Relaxed point defects in ScGa7N8 (Cm)

Each is one defect in a periodic cell, named by the atoms that it adds and removes. Nearby atoms may have rearranged, and its site needn't be the most stable one. Unless it was free, the lattice is the bulk crystal's, which may come from another functional.

One interstitial Sb atom (Ga28N32SbSc4, charge -3), loosely relaxed in r2SCAN:
65
Lattice="-5.2125 6.4452 5.5856 5.2125 6.4452 -5.5856 -5.2211 6.4452 -5.5887" pbc="T T T"
Ga 0.013 11.272 -8.392
Ga -2.531 12.902 -7.551
N -0.614 12.909 -7.575
Ga -2.632 9.677 -7.422
N -0.733 9.953 -7.306
Ga -4.953 16.353 -5.761
Sc -4.932 12.672 -5.685
N -2.806 12.832 -5.657
N -2.881 16.369 -5.681
Ga 0.045 6.613 -5.609
Ga -5.219 9.615 -5.565
N 2.121 9.727 -5.567
Ga -0.254 12.873 -5.648
N 2.088 6.437 -5.536
N -3.268 6.528 -5.504
Sc 0.053 9.638 -5.471
N -3.254 9.682 -5.542
N -4.74 14.618 -5.286
N -5.879 11.127 -4.656
Ga -2.826 14.587 -4.72
N -5.882 8.083 -4.648
Ga -2.606 8.089 -4.597
Ga 2.619 8.096 -4.644
Ga -2.547 11.248 -4.617
N -0.665 11.344 -4.578
N -5.856 17.604 -4.623
N -0.715 8.04 -4.446
Sb -6.295 14.25 -4.022
Ga -5.169 8.021 -2.854
N 1.97 4.839 -2.779
N -3.245 4.862 -2.777
N -3.237 8.105 -2.756
N 1.92 8.066 -2.79
Ga -5.272 11.223 -2.845
N -3.299 11.332 -2.819
Ga -0.021 11.341 -2.831
N -3.052 14.606 -2.782
Ga 0.021 4.883 -2.732
Ga -0.055 8.061 -2.664
N -5.896 9.538 -2.131
Ga -7.779 9.724 -2.02
N -0.729 12.887 -1.958
Ga -4.922 14.608 -1.997
N -0.658 9.77 -1.88
Ga -2.652 12.922 -1.871
Ga -2.522 3.311 -1.831
N -0.59 3.27 -1.825
N -0.724 6.449 -1.84
Ga -2.659 6.481 -1.82
Ga -2.64 9.739 -1.846
Ga -7.849 12.818 -1.779
N -6.119 12.105 -1.419
N -3.472 6.408 -0.072
N -3.439 9.839 -0.108
Sc -5.589 9.978 -0.147
Sc -0.09 12.874 -0.02
Ga -2.58 4.953 0.912
N -5.676 8.111 0.92
Ga -3.426 8.153 0.857
Ga -2.618 11.217 0.94
Ga -7.709 11.484 1.007
N -5.816 11.542 1.151
N -3.309 4.867 2.737
Ga -5.357 8.075 2.829
N -3.407 8.036 2.981

One interstitial Sb atom (Ga28N32SbSc4, charge -1), loosely relaxed in r2SCAN:
65
Lattice="-5.2125 6.4452 5.5856 5.2125 6.4452 -5.5856 -5.2211 6.4452 -5.5887" pbc="T T T"
Ga 0.016 11.414 -8.415
N -0.717 9.867 -7.657
Ga -2.647 9.654 -7.547
Ga -2.588 12.917 -7.48
N -0.633 12.946 -7.481
Ga -2.666 16.147 -7.491
Sc -0.066 9.519 -5.724
N -3.175 9.612 -5.673
Sc 4.809 6.515 -5.636
Ga -5.158 9.656 -5.623
N 2.006 9.686 -5.607
N -3.156 12.912 -5.632
N -3.215 16.183 -5.607
N -3.508 6.441 -5.488
Sc -5.223 12.935 -5.469
N 2.312 6.548 -5.388
Ga 0.283 6.406 -5.156
Ga -2.521 11.26 -4.83
N -0.605 11.309 -4.828
N -5.889 14.749 -4.811
Ga -2.621 7.977 -4.67
N -5.879 11.165 -4.671
Ga -2.534 14.531 -4.738
N -5.836 8.23 -4.582
N -5.854 17.677 -4.62
N -0.649 7.97 -4.463
Ga 2.678 8.224 -4.54
Ga -5.049 14.973 -3.123
N -3.093 11.123 -3.041
Ga -0.163 11.253 -2.972
Ga -5.049 10.971 -2.938
N -3.175 14.57 -2.871
N -3.259 4.849 -2.752
N 1.927 4.862 -2.778
Ga -5.19 8.048 -2.805
N -3.24 8.04 -2.788
Ga -0.033 4.848 -2.672
Ga -0.01 8.061 -2.688
N 1.934 8.071 -2.748
N -0.726 12.89 -2.1
N -5.974 9.577 -2.014
Ga -2.598 6.453 -1.855
Ga -2.557 9.644 -1.907
N -0.632 9.716 -1.91
Ga -2.883 12.794 -1.9
Sb -6.151 13.201 -1.895
Ga -2.57 3.247 -1.85
N -0.633 3.204 -1.842
N -0.664 6.458 -1.812
Ga -8.51 12.833 -1.846
N -4.665 11.919 -1.255
Ga -5.188 6.496 -0.051
Ga 0.032 9.814 -0.116
Sc -5.227 9.939 -0.133
N -3.208 6.472 0.004
N -3.164 9.715 -0.05
N -5.835 8.1 0.813
Ga -2.62 4.841 0.942
Ga -2.621 8.115 0.901
Ga -2.546 11.231 0.995
Ga -7.879 11.36 0.969
N -5.953 11.379 1.17
N -3.435 4.761 2.714
Ga -5.346 8.107 2.657
N -3.391 8.102 2.707

One interstitial Sb atom (Ga28N32SbSc4, charge +1), loosely relaxed in r2SCAN:
65
Lattice="-5.2125 6.4452 5.5856 5.2125 6.4452 -5.5856 -5.2211 6.4452 -5.5887" pbc="T T T"
Ga 0.088 11.308 -8.369
N -0.674 9.723 -7.562
Ga -2.613 16.105 -7.598
Ga -2.56 12.851 -7.458
N -0.59 12.892 -7.454
Ga -2.594 9.602 -7.33
N 1.996 6.766 -5.833
Sc -4.861 6.662 -5.745
Ga 0.054 6.49 -5.614
Sc 0.025 9.675 -5.612
N 2.075 9.709 -5.579
N -3.151 12.887 -5.606
Sc -5.208 12.952 -5.561
Ga -4.997 16.107 -5.642
N -2.998 16.113 -5.647
N -3.196 9.586 -5.496
Ga -5.185 9.668 -5.543
Ga 2.679 8.129 -4.665
N -5.847 11.239 -4.664
Ga -2.584 11.269 -4.671
Ga -2.584 14.45 -4.673
N -5.877 14.685 -4.652
N -5.291 17.835 -4.694
N -0.561 8 -4.604
N -5.822 8.08 -4.639
Ga -2.469 8.051 -4.556
N -0.647 11.318 -4.621
Ga -5.165 11.277 -2.86
N -3.284 14.613 -2.899
N -3.142 4.842 -2.754
Ga 0.065 8.037 -2.804
N 2.014 7.989 -2.827
Ga -5.178 8.06 -2.828
N -3.227 8.084 -2.776
N -3.233 11.293 -2.848
Ga 0.002 11.296 -2.809
Ga -5.225 14.575 -2.837
Ga -0.217 4.886 -2.489
N 1.729 4.748 -2.339
N -5.908 9.682 -2.113
Ga -2.616 13.006 -2.102
N -0.651 12.917 -1.963
N -0.738 6.558 -1.866
N -0.525 9.637 -1.877
Ga -7.676 12.865 -1.915
N -5.747 12.904 -1.92
N -0.649 3.146 -1.808
Ga -2.588 3.202 -1.84
Ga -2.657 6.503 -1.825
Ga -2.574 9.698 -1.824
N -3.572 9.285 -0.064
Sc -5.588 9.571 -0.118
Ga -5.191 6.419 0.022
N -3.221 6.391 0.03
N -8.051 12.891 -0.01
Sb -1.993 11.497 0.084
Ga -2.564 4.824 0.939
Ga -2.603 7.989 0.936
N -5.895 7.906 1.004
Ga -7.754 11.3 0.986
N -5.6 11.329 1.078
Ga -3.685 10.648 1.442
N -3.238 4.863 2.784
N -3.209 8.039 2.822
Ga -5.184 8.051 2.758

One interstitial Sb atom (Ga28N32SbSc4, charge +3), loosely relaxed in r2SCAN:
65
Lattice="-5.2125 6.4452 5.5856 5.2125 6.4452 -5.5856 -5.2211 6.4452 -5.5887" pbc="T T T"
Ga 0.238 11.373 -8.314
N -0.698 9.667 -7.663
Ga -2.569 12.896 -7.474
N -0.602 12.885 -7.481
Ga -2.816 9.667 -7.335
Ga -4.679 16.109 -5.813
N -3.068 6.453 -5.589
N 1.916 6.491 -5.593
Ga -0.085 6.58 -5.617
Sc -0.018 9.666 -5.643
N 2.042 9.665 -5.554
Ga -0.084 12.751 -5.616
Sc -5.162 12.905 -5.579
N -3.069 12.88 -5.586
N -2.778 16.11 -5.617
Ga -5.246 9.665 -5.492
N -3.262 9.665 -5.502
Ga 2.622 8.048 -4.636
N -5.873 8.076 -4.621
Ga -2.595 8.06 -4.604
N -0.668 8.066 -4.6
N -5.873 11.256 -4.622
Ga -2.596 11.271 -4.604
N -0.668 11.266 -4.6
Ga -2.491 14.405 -4.579
N -5.383 14.68 -4.626
N -5.366 17.544 -4.625
N 1.961 8.031 -2.794
Ga -5.167 8.064 -2.826
N -3.225 8.061 -2.777
Ga 0.008 8.057 -2.804
Ga -5.166 11.268 -2.826
N -3.225 11.271 -2.776
Ga 0.007 11.276 -2.803
N -3.077 4.842 -2.723
N 1.866 4.862 -2.697
Ga -4.98 14.406 -2.731
N -3.082 14.491 -2.726
Ga -0.105 4.88 -2.629
Ga -7.754 9.667 -2.073
N -5.872 9.666 -2.104
N -0.677 6.52 -1.881
Ga -2.595 9.666 -1.855
N -0.677 12.815 -1.882
Ga -7.779 12.881 -1.889
N -5.814 12.893 -1.896
Ga -2.524 3.22 -1.779
N -0.598 3.22 -1.784
Ga -2.585 6.512 -1.814
N -0.566 9.666 -1.82
Ga -2.587 12.821 -1.814
N -3.548 9.664 -0.168
Sc -5.667 9.666 -0.101
N -3.296 6.394 -0.008
Sc -10.373 12.872 0.006
Ga -2.59 4.838 0.949
Ga -3.521 8.022 0.924
Ga -3.528 11.309 0.926
N -5.682 7.911 1.029
Ga -7.709 11.372 1.006
N -5.686 11.42 1.029
Sb -1.483 9.676 1.486
N -3.252 4.857 2.791
N -3.341 8.028 2.884
Ga -5.313 8.008 2.956

One interstitial Sb atom (Ga28N32SbSc4, charge +5), loosely relaxed in r2SCAN:
65
Lattice="-5.2125 6.4452 5.5856 5.2125 6.4452 -5.5856 -5.2211 6.4452 -5.5887" pbc="T T T"
Ga 0.204 11.373 -8.349
N -0.775 9.666 -7.689
Ga -2.546 12.893 -7.485
N -0.601 12.88 -7.494
Ga -2.824 9.666 -7.202
Ga -0.107 6.642 -5.653
Sc -0.005 9.666 -5.655
Ga -0.11 12.691 -5.654
Ga -4.776 16.111 -5.742
N -3.097 6.468 -5.597
N 1.907 6.574 -5.646
N 2.06 9.667 -5.586
Sc -5.204 12.921 -5.568
N -3.097 12.865 -5.596
N -2.814 16.111 -5.6
Sc -5.204 19.301 -5.568
Ga -5.269 9.666 -5.476
N -3.296 9.666 -5.43
N -5.86 8.074 -4.607
Ga -2.604 8.059 -4.558
N -0.679 8.087 -4.593
Ga 2.639 8.076 -4.638
N -0.679 11.245 -4.593
N -5.86 11.258 -4.607
Ga -2.604 11.273 -4.558
Ga -2.492 14.389 -4.607
N -5.625 14.698 -4.606
N -5.627 17.524 -4.605
N -3.105 4.833 -2.779
N 2.013 4.768 -2.806
N 1.984 8.023 -2.799
Ga -5.152 8.062 -2.812
Ga 0.036 8.055 -2.806
Ga -5.152 11.27 -2.812
Ga 0.036 11.278 -2.806
Ga -5.009 14.405 -2.763
N -3.105 14.5 -2.778
Ga -0.056 4.85 -2.656
N -3.205 8.074 -2.711
N -3.205 11.258 -2.711
Ga -7.759 9.666 -2.05
N -5.833 9.666 -2.045
N -0.632 6.477 -1.907
Ga -7.757 12.885 -1.9
N -5.812 12.897 -1.907
N -0.632 12.855 -1.907
Ga -2.522 3.221 -1.82
N -0.571 3.221 -1.802
Ga -2.563 6.472 -1.846
Ga -2.494 9.665 -1.826
N -0.516 9.667 -1.827
Ga -2.563 12.86 -1.847
N -3.308 6.313 -0.061
Sc -5.703 9.666 -0.074
N -3.183 9.666 0.11
Ga -2.574 4.812 0.947
Ga -3.582 7.876 0.869
Ga -3.58 11.455 0.869
N -5.645 7.897 0.993
Ga -7.702 11.389 0.979
N -5.644 11.436 0.993
Sb -1.679 9.663 1.599
N -3.228 4.865 2.786
N -3.196 8.121 2.777
Ga -5.273 8.037 2.928

One interstitial Sb atom (Ga28N32SbSc4, charge -2, atomic moments summing to 0.7 μB), loosely relaxed in r2SCAN:
65
Lattice="-5.2125 6.4452 5.5856 5.2125 6.4452 -5.5856 -5.2211 6.4452 -5.5887" pbc="T T T"
Ga 0.023 11.416 -8.418
N -0.716 9.873 -7.651
Ga -2.643 9.65 -7.549
Ga -2.584 12.916 -7.482
N -0.631 12.949 -7.483
Ga -2.664 16.153 -7.492
Sc -0.06 9.518 -5.723
N -3.172 9.605 -5.675
Sc 4.795 6.513 -5.633
Ga -5.151 9.65 -5.634
N 2.005 9.685 -5.603
N -3.149 12.914 -5.635
N -3.211 16.187 -5.606
N -3.519 6.442 -5.463
Sc -5.209 12.93 -5.463
N 2.33 6.552 -5.378
Ga 0.298 6.416 -5.158
Ga -2.521 11.258 -4.839
N -0.602 11.314 -4.834
N -5.887 14.743 -4.818
Ga -2.618 7.977 -4.665
N -5.883 11.158 -4.698
Ga -2.538 14.535 -4.733
N -5.829 8.232 -4.581
N -5.855 17.675 -4.616
N -0.65 7.973 -4.46
Ga 2.686 8.234 -4.532
N -3.1 11.117 -3.053
Ga -5.077 14.946 -3.104
Ga -5.06 10.997 -2.951
Ga -0.167 11.252 -2.973
N -3.194 14.563 -2.871
N 1.926 4.862 -2.772
N -3.237 8.038 -2.785
Ga -5.182 8.052 -2.806
N -3.256 4.846 -2.746
Ga -0.032 4.846 -2.666
Ga -0.01 8.064 -2.682
N 1.934 8.07 -2.744
N -0.743 12.89 -2.106
N -5.971 9.586 -2.022
Ga -2.595 6.452 -1.851
Ga -2.565 9.647 -1.905
N -0.637 9.717 -1.905
Ga -2.886 12.794 -1.904
Sb -6.158 13.172 -1.911
Ga -2.578 3.237 -1.849
N -0.641 3.197 -1.846
N -0.66 6.461 -1.808
Ga -8.546 12.831 -1.837
N -4.639 11.916 -1.242
Ga -5.185 6.504 -0.054
Ga 0.041 9.816 -0.111
Sc -5.221 9.959 -0.141
N -3.209 6.473 0.005
N -3.164 9.71 -0.047
N -5.833 8.11 0.805
Ga -2.619 4.842 0.938
Ga -2.615 8.112 0.899
Ga -2.549 11.226 0.999
Ga -7.877 11.362 0.976
N -5.953 11.388 1.174
N -3.439 4.753 2.705
Ga -5.346 8.107 2.651
N -3.387 8.104 2.702

One interstitial Sb atom (Ga28N32SbSc4, atomic moments summing to 0.6 μB), loosely relaxed in r2SCAN:
65
Lattice="-5.2125 6.4452 5.5856 5.2125 6.4452 -5.5856 -5.2211 6.4452 -5.5887" pbc="T T T"
Ga 0.022 11.381 -8.403
N -0.705 9.822 -7.606
Ga -2.647 9.663 -7.527
Ga -2.582 12.919 -7.483
N -0.628 12.929 -7.481
Ga -2.659 16.147 -7.497
N -3.185 9.631 -5.655
Sc -0.031 9.613 -5.684
Sc 4.77 6.504 -5.575
Ga -5.164 9.67 -5.619
N 2.032 9.7 -5.603
N -3.161 12.922 -5.635
N -3.204 16.18 -5.61
N -3.529 6.453 -5.457
Sc -5.224 12.943 -5.537
N 2.325 6.524 -5.401
Ga 0.31 6.386 -5.159
Ga -2.53 11.282 -4.822
N -0.617 11.356 -4.806
N -5.887 14.717 -4.788
Ga -2.642 7.994 -4.669
Ga -2.546 14.533 -4.734
N -0.651 7.961 -4.579
N -5.839 8.248 -4.577
N -5.859 11.209 -4.643
N -5.852 17.637 -4.6
Ga 2.683 8.23 -4.546
Ga -5.073 14.908 -3.077
Ga -4.992 10.931 -2.95
N -3.05 11.133 -3.002
Ga -0.171 11.233 -2.966
N -3.181 14.556 -2.854
N -3.255 4.837 -2.758
N 1.933 4.862 -2.774
Ga -5.184 8.033 -2.806
N -3.234 8.042 -2.791
Ga -0.011 8.053 -2.751
N 1.934 8.067 -2.767
Ga -0.026 4.845 -2.687
N -0.615 12.898 -2.065
N -5.954 9.579 -2.017
Sb -6.256 13.142 -1.959
Ga -2.567 3.25 -1.851
Ga -2.603 6.446 -1.868
N -0.67 6.468 -1.872
Ga -2.541 9.622 -1.889
N -0.62 9.684 -1.915
Ga -2.884 12.812 -1.894
N -0.633 3.219 -1.837
Ga -8.696 12.848 -1.822
N -4.711 12.024 -1.321
Ga -5.18 6.516 -0.051
N -3.173 9.712 -0.05
Ga 0.046 9.78 -0.104
Sc -5.238 9.916 -0.13
N -3.2 6.475 -0.002
N -5.842 8.107 0.82
Ga -2.609 4.856 0.949
Ga -2.621 8.113 0.898
Ga -2.539 11.2 1.01
Ga -7.88 11.363 0.963
N -5.942 11.381 1.146
N -3.428 4.762 2.715
Ga -5.342 8.142 2.651
N -3.378 8.115 2.712

One interstitial Sb atom (Ga28N32SbSc4, charge +2, atomic moments summing to 0.7 μB), loosely relaxed in r2SCAN:
65
Lattice="-5.2125 6.4452 5.5856 5.2125 6.4452 -5.5856 -5.2211 6.4452 -5.5887" pbc="T T T"
Ga 0.094 11.32 -8.37
N -0.678 9.739 -7.571
Ga -2.617 16.11 -7.591
Ga -2.555 12.867 -7.457
Ga -2.599 9.616 -7.367
N -0.588 12.896 -7.443
N 1.98 6.745 -5.784
Sc -4.775 6.747 -5.728
Ga 0.007 6.494 -5.605
Sc 0.027 9.691 -5.616
N 2.076 9.713 -5.588
N -3.172 12.86 -5.609
Sc -5.234 12.951 -5.553
Ga -4.985 16.099 -5.618
N -2.99 16.094 -5.632
N -3.205 9.595 -5.524
Ga -5.199 9.682 -5.533
Ga -2.586 11.259 -4.66
Ga -2.594 14.419 -4.661
N -5.243 17.888 -4.72
N -0.543 8.025 -4.59
N -5.837 8.086 -4.633
Ga -2.447 8.068 -4.567
Ga 2.662 8.15 -4.649
N -5.853 11.241 -4.643
N -0.652 11.318 -4.6
N -5.895 14.698 -4.642
N -3.291 14.618 -2.886
N -3.142 4.836 -2.763
Ga 0.058 8.035 -2.784
N 2.003 8.005 -2.81
Ga -5.184 8.055 -2.826
N -3.23 8.056 -2.798
Ga -5.168 11.266 -2.843
N -3.229 11.272 -2.814
Ga -0.01 11.284 -2.797
Ga -5.234 14.59 -2.832
N 1.811 4.769 -2.503
Ga -0.158 4.879 -2.536
N -5.914 9.675 -2.106
Ga -2.689 13.012 -2.094
N -0.719 6.527 -1.876
Ga -7.66 12.855 -1.923
N -5.732 12.91 -1.927
N -0.712 12.861 -1.856
Ga -2.57 3.215 -1.842
N -0.627 3.161 -1.806
Ga -2.643 6.482 -1.835
Ga -2.615 9.639 -1.836
N -0.569 9.647 -1.838
N -3.583 9.296 -0.094
Sc -5.645 9.521 -0.121
Ga -5.183 6.41 0.031
N -3.215 6.39 0.021
Sb -1.893 11.596 0.046
N -7.983 12.893 -0.011
Ga -2.572 4.825 0.944
Ga -2.622 7.988 0.936
N -5.901 7.872 1.048
Ga -7.739 11.295 0.987
N -5.605 11.299 1.048
Ga -3.68 10.651 1.307
N -3.254 4.862 2.793
Ga -5.207 8.037 2.798
N -3.231 8.023 2.833

One interstitial Sb atom (Ga28N32SbSc4, charge +4, atomic moments summing to 0.8 μB), loosely relaxed in r2SCAN:
65
Lattice="-5.2125 6.4452 5.5856 5.2125 6.4452 -5.5856 -5.2211 6.4452 -5.5887" pbc="T T T"
Ga 0.214 11.369 -8.337
N -0.726 9.667 -7.689
Ga -2.563 12.906 -7.469
N -0.605 12.882 -7.491
Ga -2.813 9.666 -7.295
Ga -4.71 16.11 -5.792
Sc -0.022 9.666 -5.655
N -3.081 6.45 -5.582
N 1.909 6.534 -5.615
Ga -0.096 6.608 -5.639
N 2.04 9.666 -5.571
Ga -0.096 12.725 -5.639
Sc -5.18 12.906 -5.578
N -3.081 12.882 -5.582
N -2.784 16.111 -5.605
Ga -5.25 9.666 -5.49
N -3.27 9.666 -5.483
N -5.868 8.08 -4.615
Ga -2.6 8.06 -4.586
N -0.674 8.073 -4.6
Ga 2.628 8.068 -4.638
N -5.868 11.252 -4.615
Ga -2.6 11.272 -4.587
N -0.674 11.26 -4.6
Ga -2.481 14.405 -4.59
N -5.5 14.688 -4.636
N -5.496 17.535 -4.636
N -3.096 4.839 -2.752
N 1.974 8.034 -2.795
Ga -5.16 8.061 -2.823
Ga 0.022 8.056 -2.808
Ga -5.16 11.272 -2.823
N -3.218 11.263 -2.75
Ga 0.022 11.276 -2.808
Ga -4.999 14.41 -2.752
N -3.097 14.494 -2.753
N 1.907 4.846 -2.715
N -3.218 8.07 -2.749
Ga -0.094 4.871 -2.63
Ga -7.745 9.666 -2.054
N -5.839 9.667 -2.065
N -0.667 6.507 -1.892
Ga -2.542 9.666 -1.854
N -0.667 12.826 -1.892
Ga -7.775 12.871 -1.883
N -5.817 12.896 -1.906
Ga -2.532 3.22 -1.799
N -0.597 3.221 -1.791
Ga -2.583 6.497 -1.828
N -0.541 9.666 -1.83
Ga -2.583 12.835 -1.829
Sc -5.631 9.666 -0.085
N -3.304 6.353 -0.029
N -3.341 9.666 -0.028
Sc -10.392 12.872 0.007
Ga -2.584 4.819 0.948
Ga -3.547 7.925 0.937
Ga -3.549 11.407 0.937
N -5.656 7.909 1.013
Ga -7.694 11.371 0.995
N -5.656 11.424 1.013
Sb -1.572 9.668 1.49
N -3.238 4.853 2.791
N -3.305 8.041 2.871
Ga -5.305 8.016 2.955
